Relaxed surfaces of KGeIO6 (P312)

Miller indices refer to the conventional cell with roughly a = 5.0 Å, c = 6.1 Å. A slab's termination, or an adsorbate's site, needn't be the most stable one. Unless it was free, the lattice is the bulk crystal's, which may come from another functional.

A (0001) slab (6 Ge, 6 I, 6 K and 36 O atoms), relaxed in r2SCAN:
54
Lattice="5.0272 0 0 0 8.7075 0 0 0 33.7" pbc="T T F"
K 5.019 8.703 8.096
O 3.077 0.008 9.723
O 0.965 1.65 9.749
O 3.471 2.665 9.724
O 0.61 4.363 9.746
O 3.49 6.035 9.72
O 0.956 7.049 9.747
I 2.519 1.464 10.817
Ge 5.023 2.918 10.795
I 5.021 5.792 10.795
Ge 2.517 7.241 10.817
O 1.929 0.011 11.873
O 4.07 1.653 11.875
O 1.561 2.695 11.874
O 4.412 4.36 11.873
O 1.541 6.008 11.873
O 4.08 7.042 11.874
K 2.508 4.36 13.829
K 0.005 8.701 13.828
O 3.111 0.008 15.782
O 0.965 1.656 15.781
O 3.464 2.691 15.781
O 0.597 4.363 15.784
O 3.48 6.009 15.784
O 0.951 7.043 15.784
I 2.513 1.452 16.848
Ge 0 2.903 16.849
I 0 5.805 16.852
Ge 2.514 7.256 16.851
O 1.917 0.009 17.916
O 4.061 1.656 17.916
O 1.562 2.689 17.916
O 4.43 4.362 17.918
O 1.548 6.009 17.919
O 4.077 7.044 17.919
K 0.005 0.006 19.871
K 2.508 4.347 19.872
O 3.129 0.007 21.827
O 0.973 1.654 21.827
O 3.461 2.688 21.826
O 0.585 4.365 21.827
O 3.471 6.007 21.825
O 0.953 7.049 21.826
I 2.52 1.439 22.905
Ge 5.024 2.887 22.883
I 5.022 5.818 22.883
Ge 2.517 7.272 22.905
O 1.904 0.009 23.954
O 4.05 1.681 23.98
O 1.558 2.696 23.953
O 4.464 4.361 23.977
O 1.549 6.004 23.951
O 4.069 7.018 23.977
K 2.522 4.35 25.604

A (0001) slab (3 Ge, 3 I, 3 K and 18 O atoms), relaxed in r2SCAN with the first 9 atoms held:
27
Lattice="5.0272 0 0 -2.5136 4.3537 0 0 0 31.7441" pbc="T T F"
O 3.111 0.009 13.827
O 0.965 1.655 13.827
O 3.464 2.69 13.827
I 2.514 1.451 14.894
Ge 0 2.902 14.894
O 1.916 0.009 15.962
O 4.062 1.655 15.962
O 1.563 2.69 15.962
K 0 0 17.917
O 3.147 0.01 7.791
O 0.949 1.624 7.791
O 3.445 2.72 7.791
I 2.514 1.451 8.809
Ge 0 2.902 8.805
O 1.933 0.01 9.913
O 4.052 1.669 9.913
O 1.556 2.675 9.913
K 0 0 11.737
O 0.936 1.641 20.037
O -1.56 2.723 20.037
O 0.624 4.343 20.037
I 2.514 1.451 21.073
Ge 0 2.902 21.085
O -0.976 1.705 22.202
O 1.525 2.656 22.202
O -0.549 4.347 22.202
K 0 0 23.781
